Relaxed structures from a DFT study of these cases:
- O in place of one Sc atom 0.2 Å below the Al/Sc-terminated Al3Sc(111) surface
- O in place of one Sc atom 2.6 Å below the Al/Sc-terminated Al3Sc(111) surface
- O in place of one Sc atom 4.9 Å below the Al/Sc-terminated Al3Sc(111) surface

They can include metastable forms, forms that only their symmetry keeps from distorting, and reference structures, such as a clean host or a free molecule. Many lattices were held, and may come from another functional. Learned potentials proposed many of the starting structures, and made any amorphous part.

A slab (54 Al, 1 O and 17 Sc atoms), relaxed in rev-vdW-DF2 with the first 24 atoms held:
72
Lattice="10.0212 0 0 -5.0106 8.6786 0 0 0 25.3" pbc="T T F"
Sc 3.34 0 5.5
Al 8.351 0 5.5
Al 0.835 1.446 5.5
Al 5.846 1.446 5.5
Sc -1.67 2.893 5.5
Al 3.34 2.893 5.5
Al 0.835 4.339 5.5
Al 5.846 4.339 5.5
Al -1.67 5.786 5.5
Sc 3.34 5.786 5.5
Al -4.176 7.232 5.5
Al 0.835 7.232 5.5
Al 1.67 0 7.862
Sc 6.681 0 7.862
Al -0.835 1.446 7.862
Al 4.176 1.446 7.862
Sc 1.67 2.893 7.862
Al 6.681 2.893 7.862
Al -0.835 4.339 7.862
Al 4.175 4.339 7.862
Sc -3.34 5.786 7.862
Al 1.67 5.786 7.862
Al -0.835 7.232 7.862
Al 4.175 7.232 7.862
Sc 0.003 0.006 10.237
Al 5.021 0.006 10.241
Al 2.502 1.454 10.238
Al 7.52 1.458 10.241
Sc 5.007 2.895 10.239
Al -2.504 4.34 10.246
Al 2.505 4.344 10.235
Sc 0.003 5.791 10.238
Al 5.02 5.788 10.241
Al -2.503 7.234 10.23
Al 2.506 7.239 10.235
Al 0 2.897 10.253
Sc 3.351 0.006 12.619
Al 8.358 0.018 12.594
Al 0.837 1.449 12.607
Al 5.848 1.452 12.601
Al 3.335 2.902 12.603
Al 0.837 4.34 12.599
Al 5.838 4.341 12.616
Al -1.667 5.779 12.594
Sc 3.347 5.793 12.619
Al -4.172 7.235 12.585
Al 0.837 7.231 12.591
Sc 8.333 2.903 12.682
Sc 1.679 2.901 14.935
Sc -3.316 5.829 14.9
Sc 1.689 8.655 14.905
Al 1.735 0.022 14.999
Al -0.83 1.456 15.014
Al -0.832 4.346 15.013
Al 1.741 5.777 15.005
Al -0.82 7.249 14.986
Al 4.194 7.231 14.992
Al 4.214 1.492 15.089
Al 4.213 4.325 15.086
Al 6.589 2.901 15.367
Sc 0.078 0.006 17.286
O 6.879 2.904 17.273
Sc 0.085 5.791 17.299
Al 4.995 5.823 17.318
Al -0.018 8.641 17.301
Al 2.57 1.4 17.38
Al 2.594 4.401 17.419
Al 7.726 1.317 17.456
Al -2.297 4.495 17.451
Al 2.58 7.221 17.492
Al -2.431 7.259 17.527
Al 0.148 2.903 17.569

A slab (54 Al, 1 O and 17 Sc atoms), relaxed in rev-vdW-DF2 with the first 24 atoms held:
72
Lattice="10.0212 0 0 -5.0106 8.6786 0 0 0 25.3" pbc="T T F"
Sc 3.34 0 5.5
Al 8.351 0 5.5
Al 0.835 1.446 5.5
Al 5.846 1.446 5.5
Sc -1.67 2.893 5.5
Al 3.34 2.893 5.5
Al 0.835 4.339 5.5
Al 5.846 4.339 5.5
Al -1.67 5.786 5.5
Sc 3.34 5.786 5.5
Al -4.176 7.232 5.5
Al 0.835 7.232 5.5
Al 1.67 0 7.862
Sc 6.681 0 7.862
Al -0.835 1.446 7.862
Al 4.176 1.446 7.862
Sc 1.67 2.893 7.862
Al 6.681 2.893 7.862
Al -0.835 4.339 7.862
Al 4.175 4.339 7.862
Sc -3.34 5.786 7.862
Al 1.67 5.786 7.862
Al -0.835 7.232 7.862
Al 4.175 7.232 7.862
Sc 0.003 0.006 10.238
Al 5.018 0.002 10.239
Al 7.52 1.448 10.237
Al 2.505 1.459 10.241
Al 0.005 2.897 10.235
Sc 5.015 2.891 10.239
Al -2.508 4.349 10.242
Al 2.513 4.348 10.241
Sc 0.004 5.791 10.236
Al 5.011 5.787 10.246
Al -2.505 7.235 10.23
Al 2.509 7.234 10.252
Sc 3.339 0.013 12.618
Al 8.349 0.003 12.599
Al 0.833 1.449 12.591
Al 5.854 1.446 12.604
Sc -1.668 2.903 12.619
Al 3.344 2.899 12.602
Al 5.849 4.335 12.617
Al 0.847 4.354 12.592
Al -1.669 5.79 12.585
Al 0.837 7.237 12.605
Al 5.837 7.232 12.593
Sc 3.357 5.776 12.681
Sc 6.682 0.01 14.936
Sc 1.638 2.897 14.903
Sc -3.315 5.829 14.899
Al 1.675 0.022 14.985
Al 9.141 1.502 15.005
Al -0.847 4.355 14.992
Al 1.675 5.791 15.011
Al 4.179 7.236 15.014
Al -0.848 7.299 14.996
Al 4.194 1.504 15.09
Al 6.646 2.918 15.089
Al 4.227 4.263 15.375
Sc -0.041 0.077 17.298
Al 2.478 1.411 17.3
Al -2.467 4.345 17.319
O 4.086 4.516 17.282
Sc -0.035 5.855 17.283
Al 4.937 0.031 17.377
Al 7.523 1.554 17.419
Al -0.047 2.951 17.493
Al 2.285 4.457 17.456
Al 5.044 6.044 17.451
Al -2.519 7.309 17.529
Al 2.439 7.363 17.566

A slab (54 Al, 1 O and 17 Sc atoms), relaxed in rev-vdW-DF2 with the first 24 atoms held:
72
Lattice="10.0212 0 0 -5.0106 8.6786 0 0 0 25.3" pbc="T T F"
Sc 3.34 0 5.5
Al 8.351 0 5.5
Al 0.835 1.446 5.5
Al 5.846 1.446 5.5
Sc -1.67 2.893 5.5
Al 3.34 2.893 5.5
Al 0.835 4.339 5.5
Al 5.846 4.339 5.5
Al -1.67 5.786 5.5
Sc 3.34 5.786 5.5
Al -4.176 7.232 5.5
Al 0.835 7.232 5.5
Al 1.67 0 7.862
Sc 6.681 0 7.862
Al -0.835 1.446 7.862
Al 4.176 1.446 7.862
Sc 1.67 2.893 7.862
Al 6.681 2.893 7.862
Al -0.835 4.339 7.862
Al 4.175 4.339 7.862
Sc -3.34 5.786 7.862
Al 1.67 5.786 7.862
Al -0.835 7.232 7.862
Al 4.175 7.232 7.862
Sc 0.007 0.006 10.248
Al 5.021 0.004 10.238
Al 2.507 1.456 10.241
Al 7.521 1.452 10.229
Al 0.01 2.899 10.237
Sc 5.012 2.895 10.248
Al -2.506 4.347 10.237
Al 2.511 4.349 10.238
Sc 0.002 5.788 10.244
Al 5.014 5.786 10.245
Al -2.503 7.232 10.229
Al 2.503 7.239 10.24
Al 8.348 0.005 12.593
Al 0.841 1.444 12.619
Al 5.855 1.448 12.595
Sc -1.662 2.902 12.61
Al 3.337 2.9 12.615
Al 0.845 4.342 12.613
Al 5.841 4.326 12.64
Al -1.671 5.783 12.599
Sc 3.342 5.793 12.645
Al 0.825 7.225 12.624
Al 5.846 7.222 12.602
Sc -1.669 8.673 12.602
Sc 6.69 0.01 14.925
Sc -3.31 5.826 14.943
Al 1.714 0.005 15.006
Al -0.851 1.478 15.005
Al 4.196 1.516 14.964
Sc 1.653 2.915 14.985
Al 6.709 2.905 15.048
Al -0.811 4.35 14.997
Al 4.177 7.235 14.995
Al -0.844 7.299 15.041
Al 4.176 4.326 15.144
Al 1.718 5.798 15.058
Sc 0.033 5.779 17.33
Sc 5.014 8.625 17.289
Al 2.427 1.353 17.429
Al 7.584 1.462 17.386
Al -0.088 2.853 17.407
Al -2.409 4.329 17.437
Al 5.181 3.027 17.51
Al 4.95 5.747 17.48
Al -2.512 7.189 17.541
Al 2.477 7.329 17.519
Al 0.011 8.63 17.49
O 4.17 1.57 18.03

A slab (54 Al, 1 O and 17 Sc atoms), relaxed in rev-vdW-DF2 with the first 24 atoms held:
72
Lattice="10.0212 0 0 -5.0106 8.6786 0 0 0 25.3" pbc="T T F"
Sc 3.34 0 5.5
Al 8.351 0 5.5
Al 0.835 1.446 5.5
Al 5.846 1.446 5.5
Sc -1.67 2.893 5.5
Al 3.34 2.893 5.5
Al 0.835 4.339 5.5
Al 5.846 4.339 5.5
Al -1.67 5.786 5.5
Sc 3.34 5.786 5.5
Al -4.176 7.232 5.5
Al 0.835 7.232 5.5
Al 1.67 0 7.862
Sc 6.681 0 7.862
Al -0.835 1.446 7.862
Al 4.176 1.446 7.862
Sc 1.67 2.893 7.862
Al 6.681 2.893 7.862
Al -0.835 4.339 7.862
Al 4.175 4.339 7.862
Sc -3.34 5.786 7.862
Al 1.67 5.786 7.862
Al -0.835 7.232 7.862
Al 4.175 7.232 7.862
Sc -0.001 0.002 10.239
Al 2.497 1.442 10.233
Al 7.51 1.448 10.245
Al 0.002 2.894 10.244
Sc 5.005 2.882 10.223
Al -2.504 4.336 10.246
Al 2.504 4.328 10.238
Sc 0.004 5.786 10.247
Al 5.01 5.785 10.238
Al 2.502 7.242 10.236
Al 0.007 8.673 10.239
Al -2.509 7.22 10.251
Al 8.353 0.007 12.623
Al 0.842 1.427 12.626
Al 5.828 1.488 12.63
Sc -1.655 2.89 12.639
Al 3.357 2.881 12.603
Al 0.829 4.34 12.631
Al 5.862 4.375 12.589
Sc 3.318 5.797 12.594
Al 0.825 7.238 12.627
Sc -1.661 8.677 12.593
Al -1.715 5.772 12.691
Al 5.855 7.185 12.661
Al 4.091 4.366 14.88
Sc 6.667 0.049 14.965
Al 4.123 1.352 15.002
Al -0.812 1.463 15.023
Sc 1.686 2.875 14.973
Al 6.794 2.997 15.011
Al 1.722 5.81 15.022
Al -0.879 7.183 15.02
Al 4.19 7.213 14.977
Al -3.321 8.57 14.989
Al -0.855 4.344 15.063
O 5.672 4.28 15.838
Sc 5.043 2.8 17.286
Sc 0.092 5.737 17.323
Al 5.211 5.66 17.306
Sc 5.037 8.618 17.278
Al -2.445 7.143 17.425
Al 2.513 1.33 17.461
Al 7.591 1.451 17.452
Al 0.103 2.852 17.533
Al 2.613 4.383 17.476
Al 2.531 7.21 17.454
Al -0.003 8.585 17.458
Al -2.292 4.234 17.834

A slab (54 Al, 1 O and 17 Sc atoms), relaxed in rev-vdW-DF2 with the first 24 atoms held:
72
Lattice="10.0212 0 0 -5.0106 8.6786 0 0 0 25.3" pbc="T T F"
Sc 3.34 0 5.5
Al 8.351 0 5.5
Al 0.835 1.446 5.5
Al 5.846 1.446 5.5
Sc -1.67 2.893 5.5
Al 3.34 2.893 5.5
Al 0.835 4.339 5.5
Al 5.846 4.339 5.5
Al -1.67 5.786 5.5
Sc 3.34 5.786 5.5
Al -4.176 7.232 5.5
Al 0.835 7.232 5.5
Al 1.67 0 7.862
Sc 6.681 0 7.862
Al -0.835 1.446 7.862
Al 4.176 1.446 7.862
Sc 1.67 2.893 7.862
Al 6.681 2.893 7.862
Al -0.835 4.339 7.862
Al 4.175 4.339 7.862
Sc -3.34 5.786 7.862
Al 1.67 5.786 7.862
Al -0.835 7.232 7.862
Al 4.175 7.232 7.862
Al 5.018 -0.001 10.227
Sc 10.017 0.002 10.237
Al 7.509 1.444 10.244
Al 2.5 1.453 10.227
Al -0.001 2.897 10.238
Sc 5.009 2.891 10.249
Al 2.506 4.332 10.244
Sc 0.003 5.783 10.238
Al -2.508 7.228 10.238
Al 2.508 7.234 10.239
Al 7.51 4.343 10.252
Al 5.015 5.783 10.252
Sc 3.364 0.042 12.557
Al 0.838 1.438 12.6
Al 5.853 1.464 12.623
Al 3.351 2.908 12.623
Sc 8.36 2.871 12.618
Al 0.814 4.338 12.635
Sc 3.315 5.783 12.618
Al 0.824 7.231 12.601
Al 3.348 8.661 12.635
Al 5.87 4.383 12.684
Al -1.708 5.794 12.664
Al -4.151 7.205 12.662
Al -3.414 8.61 14.947
Al 4.135 1.377 15.016
Al 9.135 1.471 15.048
Sc 1.67 2.849 14.971
Al 6.694 2.959 15.011
Al -0.872 4.335 15.036
Al 4.225 4.384 15.011
Al 1.716 5.755 15.049
Al -0.864 7.135 14.951
Al 4.19 7.198 15.035
Sc 1.631 8.657 14.972
O -2.489 7.271 15.767
Sc 4.993 2.861 17.301
Sc 9.948 0.032 17.364
Al -2.494 4.32 17.426
Sc 0.066 5.738 17.366
Al 4.987 5.786 17.426
Al 2.5 1.433 17.525
Al 7.482 1.464 17.517
Al -0.028 2.883 17.473
Al 2.539 4.317 17.516
Al 2.511 7.202 17.476
Al -0.008 8.667 17.525
Al -2.538 7.175 17.602

A slab (54 Al, 1 O and 17 Sc atoms), relaxed in rev-vdW-DF2 with the first 24 atoms held:
72
Lattice="10.0212 0 0 -5.0106 8.6786 0 0 0 25.3" pbc="T T F"
Sc 3.34 0 5.5
Al 8.351 0 5.5
Al 0.835 1.446 5.5
Al 5.846 1.446 5.5
Sc -1.67 2.893 5.5
Al 3.34 2.893 5.5
Al 0.835 4.339 5.5
Al 5.846 4.339 5.5
Al -1.67 5.786 5.5
Sc 3.34 5.786 5.5
Al -4.176 7.232 5.5
Al 0.835 7.232 5.5
Al 1.67 0 7.862
Sc 6.681 0 7.862
Al -0.835 1.446 7.862
Al 4.176 1.446 7.862
Sc 1.67 2.893 7.862
Al 6.681 2.893 7.862
Al -0.835 4.339 7.862
Al 4.175 4.339 7.862
Sc -3.34 5.786 7.862
Al 1.67 5.786 7.862
Al -0.835 7.232 7.862
Al 4.175 7.232 7.862
Sc 0.002 0.002 10.235
Al 2.502 1.45 10.241
Al 7.509 1.446 10.236
Al 0.007 2.895 10.236
Sc 5.011 2.893 10.238
Al -2.508 4.344 10.248
Al 2.509 4.333 10.236
Sc 0.001 5.788 10.235
Al 5.016 5.785 10.248
Al -2.507 7.229 10.247
Al 2.504 7.239 10.236
Al 0.004 8.677 10.241
Sc 3.347 0.011 12.609
Al 0.832 1.436 12.613
Al 5.845 1.454 12.613
Sc -1.662 2.879 12.605
Al 3.347 2.895 12.613
Al 0.826 4.339 12.609
Sc 3.325 5.786 12.605
Al 0.828 7.225 12.613
Al 3.345 8.67 12.609
Al 5.865 4.372 12.667
Al -1.719 5.781 12.655
Al 5.866 7.187 12.655
Al 4.119 1.348 15.029
Al 9.134 1.519 15.018
Sc 1.665 2.883 14.958
Al 6.662 2.946 14.98
Al 4.231 4.348 14.979
Al -0.895 4.375 14.988
Al 1.76 5.777 15.018
Al -0.889 7.174 14.984
Al 4.237 7.198 14.988
Al -3.362 8.602 14.984
Sc 1.665 8.669 14.958
Sc 9.957 0.08 17.275
Sc 4.945 2.778 17.283
Al 7.568 4.207 17.3
Sc 0.102 5.769 17.275
Al 4.87 5.764 17.3
Al -2.454 7.319 17.299
Al 2.47 1.426 17.525
Al 7.483 1.436 17.545
Al 0.003 2.908 17.499
Al 2.514 4.304 17.546
Al 2.518 7.242 17.498
Al 0.001 8.637 17.525
O 6.667 5.763 17.812

A slab (54 Al, 1 O and 17 Sc atoms), relaxed in rev-vdW-DF2 with the first 24 atoms held:
72
Lattice="10.0212 0 0 -5.0106 8.6786 0 0 0 25.3" pbc="T T F"
Sc 3.34 0 5.5
Al 8.351 0 5.5
Al 0.835 1.446 5.5
Al 5.846 1.446 5.5
Sc -1.67 2.893 5.5
Al 3.34 2.893 5.5
Al 0.835 4.339 5.5
Al 5.846 4.339 5.5
Al -1.67 5.786 5.5
Sc 3.34 5.786 5.5
Al -4.176 7.232 5.5
Al 0.835 7.232 5.5
Al 1.67 0 7.862
Sc 6.681 0 7.862
Al -0.835 1.446 7.862
Al 4.176 1.446 7.862
Sc 1.67 2.893 7.862
Al 6.681 2.893 7.862
Al -0.835 4.339 7.862
Al 4.175 4.339 7.862
Sc -3.34 5.786 7.862
Al 1.67 5.786 7.862
Al -0.835 7.232 7.862
Al 4.175 7.232 7.862
Sc 9.999 -0.001 10.244
Al 7.508 1.448 10.232
Sc 5.036 2.937 10.182
Al 2.511 4.333 10.232
Sc 0.011 5.766 10.245
Al 4.976 0.006 10.288
Al 2.528 1.419 10.288
Al 0.004 2.878 10.26
Al -2.494 4.357 10.251
Al 5.02 5.804 10.251
Al 2.49 7.228 10.26
Al -2.48 7.276 10.306
Al 5.848 1.338 12.556
Al 3.246 2.842 12.554
Sc 8.315 2.864 12.629
Al 0.8 4.33 12.642
Al 5.831 4.312 12.608
Sc 3.335 5.74 12.63
Al -1.685 5.845 12.621
Al -4.116 7.248 12.621
Al 3.352 8.643 12.641
Al 0.868 1.404 12.651
Al 0.783 7.239 12.651
O 4.203 1.495 13.297
Al 9.156 1.434 15.035
Al 6.69 2.848 15.025
Sc 1.58 2.9 15.037
Al -0.901 4.286 15.032
Al 4.134 4.325 15.026
Sc 6.655 5.74 14.968
Al 1.676 5.753 15.036
Al 4.163 7.148 15.032
Al -0.856 7.216 14.977
Sc 1.723 8.603 15.037
Al -3.343 8.651 14.977
Al 4.082 1.281 15.092
Sc 4.978 2.835 17.282
Sc -0.02 5.719 17.329
Sc 4.965 8.627 17.329
Al 2.481 1.376 17.518
Al -0.071 2.84 17.54
Al 7.484 4.274 17.509
Al 4.972 5.725 17.509
Al 2.497 7.144 17.541
Al -2.515 7.213 17.494
Al -0.047 8.621 17.521
Al 7.499 1.427 17.579
Al 2.499 4.314 17.579

A slab (54 Al, 1 O and 17 Sc atoms), relaxed in rev-vdW-DF2 with the first 24 atoms held:
72
Lattice="10.0212 0 0 -5.0106 8.6786 0 0 0 25.3" pbc="T T F"
Sc 3.34 0 5.5
Al 8.351 0 5.5
Al 0.835 1.446 5.5
Al 5.846 1.446 5.5
Sc -1.67 2.893 5.5
Al 3.34 2.893 5.5
Al 0.835 4.339 5.5
Al 5.846 4.339 5.5
Al -1.67 5.786 5.5
Sc 3.34 5.786 5.5
Al -4.176 7.232 5.5
Al 0.835 7.232 5.5
Al 1.67 0 7.862
Sc 6.681 0 7.862
Al -0.835 1.446 7.862
Al 4.176 1.446 7.862
Sc 1.67 2.893 7.862
Al 6.681 2.893 7.862
Al -0.835 4.339 7.862
Al 4.175 4.339 7.862
Sc -3.34 5.786 7.862
Al 1.67 5.786 7.862
Al -0.835 7.232 7.862
Al 4.175 7.232 7.862
Sc 5.057 2.973 10.226
Sc 0.047 5.698 10.23
Sc 4.911 8.676 10.23
Al 2.457 1.511 10.311
Al 7.494 1.462 10.256
Al -0.012 2.867 10.258
Al -2.48 4.34 10.256
Al 2.53 4.328 10.256
Al 4.999 5.808 10.256
Al -2.547 7.16 10.321
Al 2.489 7.208 10.258
Al 0.08 8.669 10.31
O 3.341 0.001 10.771
Al 0.868 1.398 12.608
Al 5.789 1.427 12.608
Al 3.352 2.834 12.608
Sc 8.346 2.889 12.626
Al 0.838 4.316 12.616
Al 5.849 4.345 12.614
Al -1.651 5.834 12.608
Sc 3.34 5.779 12.625
Al 0.777 7.236 12.608
Al -4.143 7.273 12.608
Al 3.319 8.669 12.616
Al 4.14 1.386 14.947
Sc 6.664 5.757 14.95
Al -0.873 7.271 14.933
Al -3.288 8.665 14.932
Al 9.17 1.46 15.007
Sc 1.658 2.896 14.955
Al 6.696 2.879 14.999
Al -0.857 4.311 15.01
Al 4.156 4.346 14.998
Al 1.69 5.778 15.007
Al 4.162 7.199 15.01
Sc 1.679 8.669 14.955
Sc 5.009 2.89 17.289
Sc -0.003 5.772 17.288
Sc 4.999 8.669 17.288
Al 2.514 1.415 17.447
Al -0.032 8.671 17.447
Al 7.518 1.463 17.521
Al -0.029 2.881 17.488
Al 2.518 4.35 17.52
Al 7.524 4.316 17.485
Al 4.986 5.781 17.485
Al -2.5 7.242 17.49
Al 2.509 7.202 17.489
